Relaxed structures from a DFT study of V on Si's site at the Si core of the basal 90° Shockley partial in SiC (P63mc)

They can include metastable forms and reference structures, such as a clean host or a free molecule. Learned potentials proposed many of the starting structures, and made any amorphous part.

The defect in the dipole's cell (C448Si447V, net moment 1 μB), relaxed in r2SCAN:
896
Lattice="19.5527 -20.1928 -1.5565 17.7566 20.1928 1.5522 0 0 12.3107" pbc="T T T"
Si 8.973 -2.386 -0.185
C 14.18 -10.43 -0.083
C 8.888 -5.504 -0.062
C 17.58 -17.967 -0.015
Si 19.372 -17.345 -0.011
C 19.458 -15.453 -0.014
Si 15.941 -14.8 -0.014
Si 21.246 -14.825 -0.013
C 15.972 -12.911 -0.015
C 21.288 -12.922 -0.015
Si 14.203 -12.291 -0.02
Si 19.517 -12.29 -0.015
Si 24.855 -12.31 -0.021
C 19.537 -10.397 -0.022
C 24.868 -10.398 -0.015
Si 12.423 -9.791 -0.018
Si 17.761 -9.763 -0.023
Si 23.087 -9.755 -0.014
Si 28.434 -9.76 -0.017
C 12.406 -7.917 -0.02
C 17.723 -7.87 -0.01
C 23.078 -7.844 -0.01
C 28.443 -7.831 -0.009
Si 8.881 -7.353 -0.034
Si 14.16 -7.276 -0.015
Si 19.492 -7.239 -0.01
Si 24.859 -7.198 -0.009
Si 30.235 -7.205 -0.017
C 14.126 -5.397 -0.013
C 19.438 -5.349 -0.008
C 24.83 -5.285 -0.004
C 30.261 -5.288 -0.021
Si 10.643 -4.886 -0.019
Si 5.408 -4.812 -0.021
Si 15.874 -4.747 -0.006
Si 21.203 -4.705 -0.01
Si 32.082 -4.69 -0.012
Si 26.619 -4.618 0.031
C 10.652 -3.055 -0.009
C 5.49 -2.926 -0.019
C 15.773 -2.856 0.001
C 21.087 -2.81 -0.011
C 32.164 -2.784 -0.017
Si 13.988 -2.253 0.003
Si 3.79 -2.238 0.011
Si 19.267 -2.196 -0.006
Si 24.642 -2.115 0.012
Si 30.376 -2.108 -0.029
C 13.784 -0.365 0.027
C 19.055 -0.311 -0.003
C 36.012 -0.304 -0.006
C 26.564 -2.684 0.091
C 4.055 -0.346 0.071
Si 5.932 0.243 0.122
Si 11.99 0.23 0.071
Si 27.169 0.536 0.371
Si 9.405 0.205 1.202
C 8.071 -3.027 1.363
Si 25.078 0.534 1.404
C 8.968 2.096 1.413
C 20.233 -17.981 1.532
C 22.121 -15.467 1.528
C 16.808 -15.434 1.526
Si 23.921 -14.851 1.521
Si 18.59 -14.817 1.525
C 13.326 -12.883 1.528
C 18.635 -12.927 1.524
C 23.956 -12.939 1.52
Si 16.868 -12.3 1.524
Si 22.181 -12.296 1.524
C 11.547 -10.409 1.527
C 16.937 -10.432 1.513
C 22.195 -10.395 1.525
C 27.541 -10.408 1.522
Si 9.769 -9.807 1.524
V 15.088 -9.781 1.528
Si 20.413 -9.762 1.525
Si 25.762 -9.754 1.524
C 9.761 -7.942 1.513
C 20.393 -7.862 1.529
C 15.054 -7.825 1.534
C 25.763 -7.831 1.529
Si 11.526 -7.324 1.528
Si 16.831 -7.252 1.535
Si 22.169 -7.225 1.529
Si 27.55 -7.187 1.534
C 6.255 -5.456 1.516
C 11.507 -5.463 1.53
C 16.778 -5.364 1.532
C 22.12 -5.33 1.531
C 27.558 -5.268 1.546
Si 8.028 -4.877 1.458
Si 13.24 -4.785 1.53
Si 18.53 -4.721 1.531
Si 23.893 -4.675 1.533
Si 29.385 -4.656 1.532
C 2.889 -2.871 1.541
C 13.166 -2.894 1.542
C 18.414 -2.829 1.534
C 23.776 -2.781 1.535
C 29.455 -2.759 1.533
Si 6.372 -2.358 1.526
Si 11.395 -2.31 1.526
Si 16.61 -2.215 1.541
Si 21.939 -2.174 1.533
Si 33.118 -2.174 1.527
C 21.692 -0.292 1.53
C 33.361 -0.282 1.5
Si 19.893 0.329 1.54
Si 35.162 0.335 1.523
Si 29.926 0.394 1.524
C 14.382 2.179 1.55
C 19.724 2.221 1.542
Si 5.182 2.797 1.543
Si 10.752 2.758 1.515
Si 16.153 2.822 1.546
Si 21.468 2.865 1.54
Si 31.858 2.892 1.543
C 5.25 4.697 1.534
C 10.688 4.66 1.53
C 16.067 4.713 1.542
C 21.395 4.75 1.545
C 31.921 4.778 1.542
Si 7.057 5.308 1.508
Si 12.47 5.316 1.539
Si 17.838 5.355 1.543
Si 28.426 5.457 1.548
C 7.079 7.23 1.526
C 12.444 7.227 1.54
C 17.798 7.251 1.543
C 23.118 7.283 1.548
C 28.426 7.322 1.543
Si 10.655 7.855 1.537
Si 16.013 7.87 1.543
Si 21.341 7.887 1.545
Si 26.65 7.915 1.549
C 10.659 9.773 1.541
C 16.007 9.765 1.544
C 21.327 9.765 1.543
C 26.641 9.776 1.539
Si 14.229 10.402 1.543
Si 19.557 10.396 1.544
Si 24.865 10.383 1.541
C 14.252 12.309 1.546
C 19.571 12.287 1.545
C 24.864 12.251 1.536
Si 16.04 12.929 1.546
Si 21.346 12.899 1.542
C 16.096 14.824 1.549
C 21.389 14.78 1.543
Si 17.892 15.449 1.549
Si 27.662 -2.093 1.607
C 11.155 -0.42 1.592
C 1.345 -0.318 1.55
C 16.391 -0.33 1.558
Si 3.152 0.302 1.567
Si 14.57 0.285 1.583
C 3.354 2.194 1.55
C 30.083 2.287 1.558
C 24.91 2.386 1.552
Si 26.662 2.991 1.602
C 26.664 4.846 1.574
Si 23.146 5.404 1.551
C 18.005 17.346 1.555
Si 16.257 17.994 1.552
C 28.156 -0.24 1.737
C 6.745 -0.522 1.758
C 8.277 -0.526 2.471
Si 8.807 -2.357 2.906
Si 8.88 -7.34 3.047
C 8.877 -5.479 3.021
Si 24.683 -2.119 3.044
C 24.409 -0.237 3.001
C 30.82 -0.249 3.014
Si 22.553 0.36 3.049
Si 7.942 2.72 2.971
C 7.955 4.642 3.025
C 17.576 -17.966 3.065
Si 19.368 -17.344 3.069
C 19.455 -15.452 3.067
Si 15.95 -14.784 3.067
Si 21.243 -14.824 3.065
C 15.977 -12.898 3.066
C 21.286 -12.921 3.064
Si 14.207 -12.28 3.07
Si 19.515 -12.291 3.064
Si 24.857 -12.311 3.057
C 14.167 -10.411 3.138
C 19.53 -10.397 3.069
C 24.869 -10.399 3.063
Si 12.413 -9.792 3.076
Si 17.751 -9.768 3.069
Si 23.087 -9.756 3.065
Si 28.434 -9.76 3.064
C 12.409 -7.923 3.066
C 17.723 -7.875 3.07
C 23.078 -7.845 3.067
C 28.443 -7.83 3.073
Si 14.162 -7.274 3.079
Si 19.492 -7.241 3.069
Si 24.86 -7.199 3.068
Si 30.235 -7.206 3.075
C 14.129 -5.398 3.071
C 19.436 -5.351 3.071
C 24.833 -5.289 3.069
C 30.263 -5.289 3.084
Si 5.408 -4.818 3.065
Si 10.616 -4.83 3.051
Si 15.874 -4.745 3.071
Si 21.201 -4.707 3.07
Si 32.088 -4.697 3.074
Si 26.623 -4.62 3.075
C 5.496 -2.94 3.073
C 10.574 -2.936 3.057
C 15.77 -2.851 3.078
C 21.08 -2.815 3.071
C 32.183 -2.803 3.078
C 26.572 -2.688 3.078
Si 3.785 -2.248 3.08
Si 13.979 -2.246 3.086
Si 19.264 -2.197 3.074
Si 30.413 -2.112 3.07
C 13.699 -0.365 3.14
C 3.973 -0.35 3.11
C 19.046 -0.314 3.073
C 36.002 -0.303 3.075
Si 5.766 0.241 3.146
Si 0.505 0.32 3.093
Si 17.246 0.312 3.086
Si 32.564 0.359 3.051
C 6.069 2.131 3.067
C 11.662 2.121 3.086
C 17.07 2.205 3.082
C 22.354 2.247 3.081
C 32.711 2.254 3.076
C 27.526 2.377 3.148
Si 2.488 2.83 3.092
Si 13.453 2.783 3.089
Si 18.825 2.844 3.079
Si 24.07 2.93 3.101
Si 34.486 2.869 3.076
Si 29.277 2.998 3.093
C 13.377 4.682 3.08
C 18.74 4.731 3.081
C 24.03 4.801 3.101
C 29.3 4.85 3.083
Si 9.759 5.28 3.064
Si 15.157 5.336 3.082
Si 20.5 5.374 3.083
Si 25.782 5.445 3.107
Si 31.07 5.434 3.082
C 9.759 7.209 3.074
C 15.122 7.239 3.082
C 20.462 7.262 3.083
C 25.769 7.311 3.091
Si 7.979 7.864 3.069
Si 13.333 7.861 3.081
Si 18.683 7.878 3.082
Si 23.993 7.904 3.086
Si 29.31 7.92 3.083
C 13.332 9.767 3.083
C 18.671 9.765 3.082
C 23.981 9.77 3.08
Si 11.554 10.419 3.081
Si 16.898 10.399 3.082
Si 22.209 10.39 3.081
C 11.569 12.344 3.084
C 16.918 12.297 3.084
C 22.215 12.27 3.081
Si 18.699 12.918 3.084
Si 23.989 12.868 3.074
Si 13.367 12.951 3.084
C 18.753 14.807 3.087
C 13.412 14.851 3.085
Si 20.539 15.427 3.085
Si 15.222 15.467 3.087
C 15.329 17.365 3.088
Si 18.912 17.979 3.094
Si 11.82 0.221 3.187
Si 27.875 0.564 3.443
Si 8.339 0.214 4.293
C 8.057 -3.006 4.496
Si 29.97 0.539 4.472
C 8.796 2.082 4.502
C 20.232 -17.98 4.607
Si 22.038 -17.36 4.61
C 22.121 -15.465 4.603
C 16.805 -15.436 4.605
Si 18.585 -14.811 4.606
Si 23.92 -14.849 4.596
C 13.32 -12.893 4.61
C 18.624 -12.913 4.604
C 23.956 -12.938 4.596
Si 16.857 -12.28 4.605
Si 22.181 -12.295 4.601
C 11.534 -10.409 4.614
C 16.862 -10.396 4.607
C 22.196 -10.394 4.604
C 27.54 -10.409 4.599
Si 9.763 -9.807 4.604
Si 15.085 -9.77 4.626
Si 20.415 -9.761 4.606
Si 25.762 -9.753 4.602
C 9.76 -7.944 4.587
C 15.061 -7.886 4.613
C 20.396 -7.86 4.607
C 25.762 -7.829 4.607
Si 11.522 -7.32 4.595
Si 16.824 -7.255 4.609
Si 22.172 -7.222 4.607
Si 27.545 -7.178 4.612
C 6.256 -5.462 4.598
C 11.504 -5.455 4.585
C 16.772 -5.37 4.61
C 22.127 -5.325 4.608
C 27.535 -5.243 4.625
Si 8.019 -4.867 4.557
Si 13.244 -4.792 4.608
Si 18.526 -4.725 4.61
Si 23.904 -4.668 4.606
Si 29.34 -4.605 4.609
C 2.891 -2.866 4.621
C 13.18 -2.913 4.615
C 18.411 -2.833 4.613
C 23.81 -2.765 4.599
C 29.338 -2.63 4.605
Si 11.413 -2.362 4.627
Si 6.376 -2.299 4.609
Si 16.611 -2.216 4.617
Si 21.95 -2.172 4.603
Si 33.129 -2.175 4.609
C 1.36 -0.318 4.641
C 16.405 -0.33 4.624
C 21.693 -0.292 4.58
C 33.362 -0.283 4.606
Si 14.595 0.288 4.641
Si 19.891 0.329 4.602
Si 35.16 0.336 4.617
Si 25.118 0.387 4.6
C 3.368 2.188 4.634
C 14.398 2.181 4.623
C 19.72 2.221 4.617
C 24.957 2.285 4.633
C 30.141 2.39 4.621
Si 10.683 2.685 4.598
Si 5.203 2.782 4.627
Si 16.161 2.825 4.621
Si 21.462 2.865 4.617
Si 31.892 2.935 4.617
C 10.655 4.62 4.61
C 5.257 4.687 4.615
C 16.072 4.715 4.62
C 21.393 4.751 4.621
C 26.662 4.834 4.649
C 31.941 4.807 4.619
Si 7.064 5.295 4.587
Si 12.452 5.296 4.616
Si 17.84 5.357 4.62
Si 23.14 5.417 4.627
Si 28.426 5.448 4.631
C 7.082 7.223 4.604
C 12.436 7.216 4.618
C 17.799 7.252 4.621
C 23.114 7.291 4.625
C 28.425 7.317 4.624
Si 10.653 7.855 4.614
Si 16.014 7.871 4.62
Si 21.338 7.89 4.622
Si 26.65 7.915 4.627
C 10.658 9.773 4.618
C 16.007 9.765 4.621
C 21.326 9.767 4.62
C 26.641 9.775 4.618
Si 14.23 10.405 4.62
Si 19.556 10.396 4.621
Si 24.866 10.385 4.618
C 14.251 12.312 4.623
C 19.57 12.286 4.622
C 24.865 12.255 4.613
Si 16.04 12.93 4.623
Si 21.345 12.898 4.621
C 16.096 14.825 4.625
C 21.388 14.779 4.622
Si 17.892 15.451 4.626
C 18.004 17.349 4.632
Si 16.254 17.994 4.629
Si 27.38 -2.064 4.673
C 6.593 -0.402 4.688
Si 3.18 0.297 4.666
Si 26.668 2.973 4.676
C 11.023 -0.533 4.837
C 26.893 -0.233 4.799
C 9.481 -0.553 5.513
Si 8.973 -2.385 5.971
C 17.58 -17.966 6.141
Si 19.371 -17.343 6.145
C 19.456 -15.449 6.144
Si 15.94 -14.795 6.143
Si 21.245 -14.824 6.143
C 15.97 -12.904 6.143
C 21.285 -12.921 6.141
Si 14.205 -12.274 6.145
Si 19.514 -12.288 6.142
Si 24.855 -12.309 6.135
C 19.524 -10.395 6.143
C 24.868 -10.398 6.14
Si 12.426 -9.789 6.146
Si 17.747 -9.764 6.144
Si 23.088 -9.755 6.142
Si 28.434 -9.76 6.139
C 12.41 -7.915 6.139
C 17.722 -7.872 6.146
C 23.078 -7.844 6.145
C 28.443 -7.831 6.146
Si 8.879 -7.352 6.123
Si 14.169 -7.279 6.149
Si 19.491 -7.24 6.146
Si 24.86 -7.197 6.146
Si 30.235 -7.205 6.138
C 8.887 -5.503 6.094
C 14.128 -5.402 6.149
C 19.437 -5.35 6.147
C 30.261 -5.288 6.134
Si 10.641 -4.885 6.138
Si 5.407 -4.812 6.135
Si 15.873 -4.747 6.15
Si 21.202 -4.705 6.146
Si 32.082 -4.689 6.143
C 10.651 -3.054 6.147
C 5.49 -2.926 6.137
C 21.086 -2.81 6.144
C 32.164 -2.784 6.138
Si 19.266 -2.197 6.15
Si 30.376 -2.108 6.126
C 24.233 -0.261 6.104
C 36.012 -0.305 6.149
C 30.643 -0.217 6.079
Si 22.489 0.351 6.129
Si 32.497 0.37 6.124
C 11.689 2.122 6.142
Si 7.953 2.723 6.09
C 7.958 4.646 6.125
Si 9.76 5.283 6.144
Si 7.979 7.864 6.146
C 14.203 -10.4 6.156
C 24.83 -5.285 6.152
Si 26.62 -4.618 6.186
C 15.773 -2.856 6.156
C 26.564 -2.684 6.246
Si 13.988 -2.251 6.16
Si 3.79 -2.238 6.166
Si 24.642 -2.115 6.167
C 13.784 -0.364 6.183
C 4.055 -0.346 6.226
C 19.055 -0.312 6.153
Si 11.99 0.23 6.226
Si 0.5 0.321 6.167
Si 17.241 0.312 6.166
C 6.099 2.14 6.183
C 17.068 2.204 6.163
C 22.345 2.246 6.152
C 32.699 2.256 6.155
C 27.514 2.353 6.227
Si 13.465 2.795 6.153
Si 18.825 2.841 6.159
Si 24.065 2.934 6.155
Si 29.268 2.946 6.175
Si 34.482 2.866 6.157
C 13.382 4.689 6.155
C 18.74 4.729 6.16
C 24.027 4.803 6.159
C 29.292 4.819 6.169
Si 15.16 5.339 6.157
Si 20.5 5.373 6.161
Si 25.782 5.443 6.181
Si 31.063 5.422 6.16
C 9.76 7.211 6.152
C 15.124 7.24 6.158
C 20.462 7.262 6.161
C 25.768 7.31 6.168
Si 13.334 7.86 6.156
Si 18.682 7.878 6.16
Si 23.992 7.903 6.164
Si 29.307 7.921 6.162
C 13.334 9.765 6.158
C 18.671 9.765 6.16
C 23.981 9.77 6.158
Si 11.556 10.415 6.158
Si 16.898 10.399 6.16
Si 22.209 10.39 6.159
C 11.575 12.332 6.162
C 16.918 12.298 6.162
C 22.215 12.27 6.158
Si 13.369 12.948 6.164
Si 18.699 12.918 6.162
Si 23.989 12.866 6.154
C 13.418 14.848 6.167
C 18.753 14.809 6.164
Si 20.539 15.43 6.163
Si 15.225 15.466 6.166
C 15.335 17.364 6.169
Si 18.913 17.979 6.174
Si 5.932 0.243 6.278
Si 27.169 0.537 6.526
Si 9.405 0.205 7.357
C 8.07 -3.027 7.519
Si 8.027 -4.876 7.614
Si 25.078 0.535 7.559
C 8.968 2.096 7.568
C 20.233 -17.981 7.687
C 22.121 -15.466 7.683
C 16.807 -15.433 7.681
Si 23.921 -14.851 7.676
Si 18.585 -14.808 7.681
C 13.324 -12.884 7.682
C 18.624 -12.912 7.68
C 23.955 -12.939 7.675
Si 16.857 -12.28 7.68
Si 22.18 -12.295 7.679
C 11.545 -10.411 7.684
C 16.862 -10.397 7.68
C 22.194 -10.394 7.68
C 27.542 -10.408 7.677
Si 9.769 -9.807 7.681
Si 15.086 -9.774 7.683
Si 20.412 -9.761 7.681
Si 25.763 -9.754 7.679
C 9.762 -7.942 7.668
C 15.063 -7.891 7.684
C 20.393 -7.861 7.684
C 25.764 -7.831 7.684
Si 11.527 -7.324 7.683
Si 16.825 -7.255 7.685
Si 22.169 -7.225 7.684
Si 27.55 -7.187 7.689
C 6.255 -5.456 7.672
C 11.507 -5.462 7.686
C 16.772 -5.369 7.687
C 22.12 -5.33 7.686
C 27.558 -5.267 7.701
Si 13.24 -4.784 7.686
Si 18.527 -4.725 7.687
Si 23.893 -4.675 7.688
Si 29.385 -4.656 7.687
C 2.889 -2.871 7.697
C 13.166 -2.893 7.697
C 18.412 -2.832 7.689
C 23.776 -2.781 7.691
C 29.455 -2.759 7.688
Si 6.372 -2.358 7.682
Si 11.394 -2.309 7.682
Si 16.61 -2.215 7.697
Si 21.938 -2.174 7.688
Si 33.118 -2.174 7.682
C 11.154 -0.419 7.748
C 1.345 -0.318 7.706
C 16.391 -0.33 7.713
C 21.692 -0.292 7.686
C 33.361 -0.282 7.655
Si 3.152 0.302 7.723
Si 14.57 0.287 7.738
Si 19.893 0.329 7.695
Si 35.163 0.335 7.679
Si 29.926 0.394 7.679
C 3.354 2.194 7.706
C 14.382 2.179 7.705
C 19.724 2.221 7.697
C 30.083 2.288 7.713
C 24.91 2.386 7.707
Si 5.183 2.797 7.699
Si 10.752 2.758 7.67
Si 16.154 2.822 7.701
Si 21.468 2.865 7.695
Si 31.859 2.893 7.699
C 5.25 4.697 7.69
C 10.688 4.661 7.686
C 16.067 4.713 7.698
C 21.395 4.75 7.7
C 26.664 4.846 7.729
C 31.922 4.778 7.698
Si 7.057 5.308 7.663
Si 12.47 5.316 7.694
Si 17.838 5.356 7.698
Si 23.146 5.404 7.707
Si 28.425 5.457 7.704
C 7.079 7.23 7.681
C 12.444 7.227 7.696
C 17.798 7.251 7.698
C 23.117 7.283 7.703
C 28.423 7.322 7.699
Si 10.655 7.855 7.692
Si 16.013 7.87 7.698
Si 21.341 7.887 7.7
Si 26.648 7.915 7.705
C 10.659 9.773 7.696
C 16.007 9.765 7.699
C 21.327 9.765 7.698
C 26.637 9.776 7.698
Si 14.229 10.402 7.699
Si 19.557 10.396 7.699
Si 24.862 10.383 7.698
C 14.252 12.309 7.702
C 19.571 12.287 7.7
C 24.862 12.251 7.692
Si 16.04 12.929 7.702
Si 21.346 12.899 7.698
C 16.096 14.823 7.704
C 21.388 14.78 7.699
Si 17.892 15.449 7.705
C 18.005 17.346 7.71
Si 16.257 17.994 7.707
Si 27.662 -2.093 7.762
Si 26.662 2.991 7.758
C 6.745 -0.522 7.913
C 28.156 -0.239 7.892
C 8.277 -0.526 8.627
Si 8.807 -2.357 9.061
Si 7.942 2.72 9.127
C 17.576 -17.965 9.22
Si 19.368 -17.342 9.223
C 19.454 -15.448 9.221
Si 15.95 -14.783 9.221
Si 21.242 -14.823 9.22
C 15.978 -12.897 9.221
C 21.284 -12.92 9.218
Si 14.208 -12.278 9.221
Si 19.513 -12.287 9.22
Si 24.857 -12.311 9.212
C 14.207 -10.405 9.211
C 19.525 -10.395 9.219
C 24.871 -10.399 9.217
Si 12.431 -9.795 9.219
Si 17.746 -9.766 9.218
Si 23.089 -9.756 9.218
Si 28.434 -9.759 9.219
C 12.417 -7.926 9.216
C 17.721 -7.873 9.223
C 23.079 -7.845 9.222
C 28.443 -7.83 9.229
Si 8.879 -7.34 9.201
Si 14.172 -7.28 9.219
Si 19.49 -7.241 9.223
Si 24.86 -7.199 9.223
Si 30.235 -7.206 9.23
C 8.876 -5.479 9.176
C 14.131 -5.403 9.22
C 19.435 -5.351 9.226
C 24.833 -5.289 9.224
C 30.263 -5.289 9.239
Si 5.408 -4.818 9.221
Si 10.615 -4.83 9.205
Si 15.873 -4.745 9.226
Si 21.2 -4.707 9.225
Si 32.088 -4.697 9.229
Si 26.623 -4.62 9.23
C 5.495 -2.94 9.228
C 10.573 -2.935 9.212
C 15.77 -2.851 9.233
C 21.08 -2.815 9.226
C 32.183 -2.802 9.233
C 26.572 -2.688 9.233
Si 3.785 -2.248 9.236
Si 13.979 -2.245 9.24
Si 19.263 -2.198 9.229
Si 24.683 -2.119 9.199
Si 30.413 -2.112 9.225
C 19.045 -0.314 9.228
C 36.002 -0.303 9.23
C 24.409 -0.237 9.156
C 30.82 -0.25 9.169
Si 0.505 0.32 9.248
Si 17.246 0.312 9.241
Si 22.553 0.36 9.204
Si 32.564 0.359 9.206
C 6.069 2.131 9.222
C 11.662 2.121 9.241
C 17.07 2.205 9.237
C 22.354 2.247 9.237
C 32.711 2.253 9.231
Si 2.488 2.83 9.247
Si 13.453 2.783 9.245
Si 18.825 2.844 9.234
Si 34.486 2.87 9.231
Si 29.277 2.998 9.248
C 7.955 4.642 9.181
C 13.377 4.682 9.236
C 18.74 4.731 9.236
C 29.3 4.85 9.238
Si 9.759 5.28 9.22
Si 15.157 5.336 9.237
Si 20.5 5.374 9.238
Si 31.07 5.435 9.236
C 9.759 7.209 9.23
C 15.122 7.239 9.237
C 20.462 7.262 9.238
C 25.767 7.311 9.247
Si 7.979 7.864 9.224
Si 13.333 7.861 9.237
Si 18.682 7.878 9.237
Si 23.992 7.903 9.242
Si 29.309 7.918 9.238
C 13.332 9.767 9.238
C 18.671 9.765 9.237
C 23.979 9.77 9.236
Si 11.554 10.419 9.236
Si 16.898 10.399 9.238
Si 22.208 10.39 9.237
C 11.569 12.344 9.24
C 16.918 12.297 9.24
C 22.214 12.27 9.236
Si 18.699 12.918 9.24
Si 23.987 12.869 9.23
Si 13.367 12.951 9.239
C 18.753 14.807 9.242
C 13.412 14.851 9.24
Si 20.538 15.427 9.24
Si 15.222 15.467 9.242
C 15.329 17.365 9.243
Si 18.912 17.979 9.25
C 13.699 -0.363 9.295
C 3.973 -0.35 9.265
Si 5.766 0.241 9.301
Si 11.82 0.221 9.343
C 27.526 2.376 9.304
Si 24.07 2.929 9.257
C 24.029 4.801 9.256
Si 25.781 5.444 9.263
Si 27.875 0.564 9.599
Si 8.339 0.214 10.448
Si 29.97 0.539 10.627
Si 15.087 -9.77 10.742
C 9.762 -7.945 10.739
Si 11.524 -7.322 10.744
C 11.505 -5.457 10.737
Si 8.019 -4.868 10.712
C 8.057 -3.006 10.652
C 21.693 -0.292 10.735
C 8.796 2.082 10.658
Si 7.064 5.295 10.742
C 20.232 -17.98 10.761
Si 22.038 -17.36 10.765
C 22.121 -15.465 10.757
C 16.806 -15.437 10.759
Si 18.585 -14.811 10.761
Si 23.921 -14.849 10.751
C 13.319 -12.902 10.754
C 18.625 -12.914 10.759
C 23.956 -12.938 10.751
Si 16.858 -12.281 10.76
Si 22.182 -12.295 10.755
C 11.542 -10.412 10.755
C 16.865 -10.395 10.755
C 22.198 -10.394 10.756
C 27.54 -10.409 10.754
Si 9.768 -9.808 10.753
Si 20.419 -9.76 10.755
Si 25.763 -9.753 10.757
C 15.061 -7.886 10.76
C 20.396 -7.859 10.761
C 25.762 -7.829 10.762
Si 16.824 -7.254 10.762
Si 22.172 -7.222 10.761
Si 27.545 -7.178 10.768
C 6.256 -5.462 10.753
C 16.772 -5.369 10.764
C 22.127 -5.324 10.763
C 27.535 -5.243 10.78
Si 13.245 -4.793 10.757
Si 18.526 -4.725 10.765
Si 23.905 -4.668 10.761
Si 29.34 -4.605 10.764
C 2.891 -2.866 10.777
C 13.18 -2.914 10.767
C 18.411 -2.832 10.768
C 23.81 -2.766 10.754
C 29.338 -2.63 10.76
Si 11.413 -2.362 10.781
Si 6.376 -2.299 10.764
Si 16.611 -2.216 10.772
Si 21.95 -2.172 10.758
Si 33.129 -2.175 10.764
Si 27.38 -2.064 10.829
C 6.593 -0.402 10.843
C 1.36 -0.318 10.795
C 16.405 -0.33 10.779
C 33.362 -0.283 10.762
Si 3.18 0.297 10.822
Si 14.595 0.288 10.796
Si 19.891 0.329 10.757
Si 35.16 0.336 10.772
Si 25.118 0.387 10.755
C 3.369 2.188 10.789
C 14.398 2.181 10.778
C 19.719 2.221 10.772
C 24.957 2.285 10.788
C 30.141 2.389 10.776
Si 10.683 2.685 10.754
Si 5.203 2.782 10.782
Si 16.161 2.825 10.776
Si 21.462 2.865 10.773
Si 31.893 2.934 10.771
Si 26.668 2.972 10.831
C 10.655 4.62 10.765
C 5.257 4.687 10.77
C 16.072 4.715 10.775
C 21.392 4.751 10.777
C 26.661 4.833 10.805
C 31.942 4.805 10.772
Si 12.453 5.296 10.771
Si 17.84 5.357 10.775
Si 23.14 5.416 10.783
Si 28.425 5.446 10.786
C 7.082 7.222 10.759
C 12.436 7.216 10.773
C 17.799 7.252 10.776
C 23.113 7.29 10.78
C 28.423 7.314 10.778
Si 10.653 7.855 10.769
Si 16.014 7.871 10.775
Si 21.338 7.89 10.778
Si 26.649 7.914 10.782
C 10.659 9.773 10.773
C 16.007 9.765 10.776
C 21.325 9.767 10.776
C 26.639 9.774 10.772
Si 14.23 10.405 10.776
Si 19.555 10.396 10.777
Si 24.865 10.385 10.773
C 14.251 12.312 10.778
C 19.57 12.286 10.778
C 24.864 12.255 10.768
Si 16.04 12.93 10.778
Si 21.345 12.898 10.776
C 16.096 14.825 10.78
C 21.387 14.779 10.777
Si 17.892 15.451 10.782
C 18.004 17.349 10.787
Si 16.254 17.994 10.785
C 11.024 -0.533 10.992
C 26.893 -0.233 10.954
C 9.482 -0.554 11.668
C 30.643 -0.217 12.234
Si 7.953 2.723 12.245
C 24.233 -0.261 12.259
Si 0.5 0.321 12.322
Si 17.241 0.312 12.321
Si 22.489 0.351 12.285
Si 32.497 0.37 12.279
C 6.099 2.14 12.338
C 11.689 2.122 12.297
C 17.068 2.204 12.318
C 22.345 2.246 12.307
C 32.699 2.255 12.31
Si 13.465 2.795 12.308
Si 18.825 2.841 12.314
Si 24.065 2.934 12.31
Si 29.267 2.944 12.331
Si 34.482 2.865 12.312
C 7.958 4.645 12.28
C 13.382 4.689 12.311
C 18.74 4.729 12.315
C 24.027 4.803 12.315
C 29.291 4.816 12.323
Si 9.76 5.283 12.299
Si 15.16 5.339 12.312
Si 20.5 5.373 12.316
Si 25.782 5.442 12.336
Si 31.062 5.417 12.311
C 9.76 7.211 12.307
C 15.124 7.24 12.313
C 20.462 7.262 12.316
C 25.768 7.309 12.323
Si 7.979 7.864 12.301
Si 13.334 7.86 12.311
Si 18.682 7.878 12.316
Si 23.992 7.903 12.319
Si 29.309 7.918 12.314
C 13.334 9.765 12.313
C 18.671 9.765 12.316
C 23.981 9.77 12.313
Si 11.556 10.415 12.313
Si 16.898 10.399 12.316
Si 22.209 10.39 12.314
C 11.575 12.332 12.318
C 16.918 12.298 12.317
C 22.215 12.27 12.314
Si 13.369 12.948 12.319
Si 18.699 12.918 12.317
Si 23.989 12.866 12.309
C 13.418 14.848 12.322
C 18.753 14.809 12.319
Si 20.539 15.43 12.319
Si 15.225 15.466 12.321
C 15.336 17.363 12.324
Si 18.913 17.979 12.33
C 27.513 2.353 12.383
